Relaxed structures: I4/mmm Ba2HfS4(001) on P-1 Mg2V2O7(010)

4 cells of Ba2HfS4(001) on 2 of Mg2V2O7(010), with [010] along [100]; the film is strained by +4.7% and −0.3% in the plane and −0.9% along its normal. The learned potential PET-MAD placed the film on the substrate, for up to three pairs of terminations. DFT then relaxed up to 6 Å on each side of the interface, with the rest of the substrate held and the rest of the film rigid, and the same atoms of each slab alone.

The interface (24 Ba, 12 Hf, 32 Mg, 112 O, 48 S and 32 V atoms), relaxed in r2SCAN+rVV10:
260
Lattice="4.923 0 0 -0.4617 20.548 0 0 0 56" pbc="T T F"
O 3.651 6.496 6.675
O 0.959 16.77 6.675
O 0.828 4.541 6.973
O 3.058 14.815 6.973
O 2.112 9.638 7.127
O 4.343 19.912 7.127
O 3.275 1.698 7.377
O 0.583 11.972 7.377
Mg 2.213 3.339 7.714
V 4.575 5.521 7.668
Mg 3.523 8.284 7.71
Mg 4.443 13.613 7.714
V 1.882 15.795 7.668
Mg 0.831 18.558 7.71
V 3.833 0.293 8.11
V 1.14 10.568 8.11
O 3.541 4.525 8.629
O 0.322 6.905 8.588
O 0.849 14.799 8.629
O 2.552 17.179 8.588
O -0.201 9.642 8.659
O 2.029 19.916 8.659
O 1.529 2.942 9.518
O 2.676 8.094 9.497
O 3.759 13.216 9.518
O -0.017 18.368 9.497
O 4.856 0.701 9.57
O 2.164 10.975 9.57
V 1.302 7.221 10.021
V 3.533 17.495 10.021
V 0.685 1.934 10.564
Mg 2.928 4.213 10.588
O 1.729 5.773 10.633
Mg 3.815 9.348 10.593
V 2.915 12.208 10.564
Mg 0.236 14.487 10.588
O 3.96 16.047 10.633
Mg 1.122 19.622 10.593
O 0.33 8.04 11.156
O 2.56 18.314 11.156
O 4.227 2.744 11.281
O 1.535 13.018 11.281
O 1.766 0.925 11.428
O 3.996 11.199 11.428
O 4.107 5.251 11.9
O 1.415 15.525 11.9
O 1.684 3.433 12.118
O 3.914 13.707 12.118
O 2.953 8.487 12.291
O 0.261 18.761 12.291
Mg 3.009 1.974 12.799
V 0.252 4.233 12.767
Mg 4.419 7.114 12.806
Mg 0.316 12.248 12.799
V 2.482 14.507 12.767
Mg 1.727 17.388 12.806
O 4.213 0.418 12.923
O 1.521 10.692 12.923
V 2.02 9.242 13.505
V 4.25 19.516 13.505
O 0.945 5.619 13.653
O 3.176 15.893 13.653
O 4.389 3.264 13.898
O 1.696 13.538 13.898
O 0.665 8.324 14.015
O 2.896 18.598 14.015
O 3.351 6.908 14.567
O 0.659 17.182 14.567
O 2.32 1.694 14.684
O 4.551 11.968 14.684
O 3.071 9.613 14.93
O 0.379 19.887 14.93
V 1.996 5.99 15.078
V 4.227 16.264 15.078
O 2.495 4.54 15.66
O -0.197 14.814 15.66
V 1.534 0.725 15.816
Mg 3.7 2.984 15.783
Mg 4.521 8.118 15.776
V 3.765 10.999 15.816
Mg 1.008 13.258 15.783
Mg 1.828 18.392 15.776
O 1.063 6.745 16.292
O 3.294 17.019 16.292
O 0.102 1.525 16.464
O 2.333 11.799 16.464
O -0.077 9.968 16.672
O 2.153 20.242 16.672
O -0.045 4.024 17.073
O 2.186 14.298 17.073
O 2.468 2.193 17.281
O -0.224 12.467 17.281
O 3.737 7.248 17.453
O 1.045 17.522 17.453
V 1.036 2.994 17.929
V 3.267 13.268 17.929
Mg 3.793 0.734 17.962
Mg 0.28 5.875 17.969
Mg 1.101 11.008 17.962
Mg 2.511 16.149 17.969
O 2.305 9.453 18.085
O -0.387 19.727 18.085
V 2.804 8.002 18.667
V 0.112 18.276 18.667
O 1.729 4.379 18.816
O 3.96 14.653 18.816
O 0.25 2.025 19.061
O 2.481 12.299 19.061
O 1.45 7.085 19.178
O 3.68 17.359 19.178
O 4.136 5.668 19.729
O 1.443 15.942 19.729
O 3.104 0.454 19.847
O 0.412 10.728 19.847
O 3.856 8.374 20.092
O 1.163 18.648 20.092
V 2.781 4.751 20.24
V 0.088 15.025 20.24
O 3.28 3.3 20.822
O 0.587 13.574 20.822
Mg 4.484 1.745 20.946
Mg 0.382 6.878 20.939
Mg 1.792 12.019 20.946
Mg 2.613 17.152 20.939
V 4.549 9.759 20.978
V 1.857 20.034 20.978
O 1.848 5.505 21.454
O 4.079 15.78 21.454
O 0.878 0.258 21.643
O 3.151 10.585 21.65
O 2.95 19.002 21.822
O 0.68 8.741 21.857
O 0.703 2.772 22.223
O 3.014 13.076 22.291
O 3.209 0.942 22.443
O 0.607 11.235 22.428
O 4.436 5.904 22.512
O 1.856 16.315 22.692
O 3.001 8.137 23.042
V 1.775 1.744 23.091
Mg 0.971 4.604 23.119
Mg 1.931 9.798 23.116
V 4.138 12.063 23.103
Mg 3.358 14.937 23.161
Mg 4.099 20.042 23.158
O 0.514 18.568 23.482
V 3.477 6.704 23.665
O 2.453 3.162 23.936
V 0.967 17.057 23.94
O 0.013 13.397 23.976
O 0.961 0.87 24.26
O 2.132 5.843 24.295
O 3.426 11.13 24.291
O 4.502 16.171 24.383
O 4.62 7.183 24.945
O 4.701 4.554 24.971
O 1.428 9.653 25.042
O 2.446 14.541 24.978
O 3.267 19.933 24.983
V 3.354 3.589 25.428
V 1.045 13.671 25.428
O 2.034 17.242 25.398
V 0.425 8.521 25.828
O 3.97 2.188 26.009
Mg 1.034 5.731 26.028
V 2.345 18.935 26.015
Mg 0.03 0.492 26.138
Mg 2.812 10.751 26.206
O 1.494 12.283 26.233
Mg 3.501 15.807 26.163
O 2.223 4.196 26.559
O 0.182 14.556 26.551
O 0.929 19.681 26.575
O 4.175 9.314 26.678
O 1.412 7.58 26.832
O 3.239 18.618 27.343
S 3.254 15.868 28.64
S 4.105 0.877 28.677
S 4.071 5.747 28.677
S 3.32 11.241 28.69
Ba 1.502 3.289 29.012
Ba 0.905 13.487 28.964
Ba 0.8 18.687 29.03
Ba 1.17 8.36 29.237
S 1.434 0.662 31.219
Hf 3.885 0.7 31.184
Hf 3.798 5.789 31.169
S 3.643 8.413 31.201
S 1.062 10.963 31.24
Hf 3.53 11.009 31.221
S 0.946 16.105 31.195
Hf 3.41 16.079 31.204
S 3.373 18.657 31.152
S 3.808 3.256 31.271
S 1.346 5.819 31.261
S 3.505 13.542 31.31
Ba 1.317 3.265 33.402
Ba 1.201 8.402 33.402
Ba 1.086 13.539 33.402
Ba 0.97 18.676 33.402
S 3.836 0.696 33.742
S 3.72 5.833 33.742
S 3.605 10.97 33.742
S 3.489 16.107 33.742
S 1.317 3.265 36.466
S 1.201 8.402 36.466
S 1.086 13.539 36.466
S 0.97 18.676 36.466
Ba 3.836 0.696 36.807
Ba 3.72 5.833 36.807
Ba 3.605 10.97 36.807
Ba 3.489 16.107 36.807
S 1.374 0.696 39.002
Hf 1.317 3.265 39.002
S 3.778 3.264 39.002
S 1.258 5.833 39.002
Hf 1.202 8.402 39.002
S 3.663 8.401 39.002
S 1.143 10.97 39.002
Hf 1.086 13.539 39.002
S 3.548 13.538 39.002
S 1.027 16.107 39.002
Hf 0.971 18.676 39.002
S 3.432 18.675 39.002
Ba 3.836 0.696 41.198
Ba 3.72 5.833 41.198
Ba 3.605 10.97 41.198
Ba 3.49 16.107 41.198
S 1.316 3.265 41.538
S 1.201 8.402 41.538
S 1.086 13.539 41.538
S 0.97 18.676 41.538
S 3.836 0.696 44.262
S 3.72 5.833 44.262
S 3.605 10.97 44.262
S 3.49 16.107 44.262
Ba 1.316 3.265 44.602
Ba 1.201 8.402 44.602
Ba 1.085 13.539 44.602
Ba 0.97 18.676 44.602
S 1.376 0.691 46.787
Hf 3.837 0.695 46.837
S 3.783 3.261 46.804
S 1.261 5.828 46.787
Hf 3.722 5.832 46.837
S 3.668 8.399 46.804
S 1.145 10.965 46.787
Hf 3.606 10.969 46.837
S 3.552 13.536 46.804
S 1.03 16.102 46.787
Hf 3.491 16.106 46.837
S 3.437 18.672 46.804
Ba 1.323 3.261 48.886
Ba 1.207 8.398 48.886
Ba 1.092 13.535 48.886
Ba 0.976 18.672 48.886
S 3.831 0.693 49.332
S 3.716 5.83 49.332
S 3.601 10.967 49.332
S 3.485 16.104 49.332

The strained slab of I4/mmm Ba2HfS4(001) alone (24 Ba, 12 Hf and 48 S atoms), relaxed in r2SCAN+rVV10:
84
Lattice="4.923 0 0 -0.4617 20.548 0 0 0 34.56" pbc="T T F"
S 3.825 0.682 6.943
S 3.709 5.819 6.943
S 3.594 10.956 6.943
S 3.479 16.093 6.943
Ba 1.307 3.252 7.368
Ba 1.191 8.389 7.368
Ba 1.076 13.526 7.368
Ba 0.96 18.663 7.368
Hf 3.825 0.683 9.444
Hf 3.71 5.819 9.444
Hf 3.594 10.957 9.444
Hf 3.479 16.093 9.444
S 1.364 0.683 9.487
S 3.768 3.251 9.475
S 1.248 5.82 9.487
S 3.653 8.388 9.475
S 1.133 10.957 9.487
S 3.537 13.525 9.475
S 1.017 16.094 9.487
S 3.422 18.662 9.475
Ba 1.306 3.252 11.68
Ba 1.191 8.389 11.68
Ba 1.075 13.526 11.68
Ba 0.96 18.663 11.68
S 3.825 0.684 12.02
S 3.71 5.821 12.02
S 3.594 10.958 12.02
S 3.479 16.095 12.02
S 1.306 3.252 14.743
S 1.191 8.389 14.743
S 1.075 13.526 14.743
S 0.96 18.663 14.743
Ba 3.825 0.684 15.084
Ba 3.71 5.821 15.084
Ba 3.594 10.958 15.084
Ba 3.479 16.095 15.084
S 1.363 0.683 17.279
Hf 1.306 3.252 17.279
S 3.768 3.252 17.28
S 1.248 5.82 17.279
Hf 1.191 8.389 17.279
S 3.652 8.389 17.28
S 1.132 10.957 17.279
Hf 1.076 13.526 17.279
S 3.537 13.526 17.28
S 1.017 16.094 17.279
Hf 0.96 18.663 17.279
S 3.421 18.663 17.28
Ba 3.825 0.684 19.475
Ba 3.71 5.821 19.475
Ba 3.595 10.958 19.475
Ba 3.479 16.095 19.475
S 1.306 3.252 19.815
S 1.19 8.389 19.815
S 1.075 13.526 19.815
S 0.96 18.663 19.815
S 3.825 0.684 22.539
S 3.71 5.821 22.539
S 3.594 10.958 22.539
S 3.479 16.095 22.539
Ba 1.306 3.252 22.88
Ba 1.19 8.389 22.88
Ba 1.075 13.526 22.88
Ba 0.959 18.663 22.88
S 1.365 0.679 25.064
Hf 3.827 0.682 25.115
S 3.773 3.249 25.081
S 1.25 5.816 25.064
Hf 3.711 5.819 25.115
S 3.657 8.386 25.081
S 1.135 10.953 25.064
Hf 3.596 10.956 25.115
S 3.542 13.523 25.081
S 1.019 16.09 25.064
Hf 3.48 16.093 25.115
S 3.427 18.66 25.081
Ba 1.312 3.248 27.163
Ba 1.197 8.385 27.163
Ba 1.081 13.522 27.163
Ba 0.966 18.659 27.163
S 3.821 0.681 27.609
S 3.705 5.818 27.609
S 3.59 10.955 27.609
S 3.475 16.092 27.609
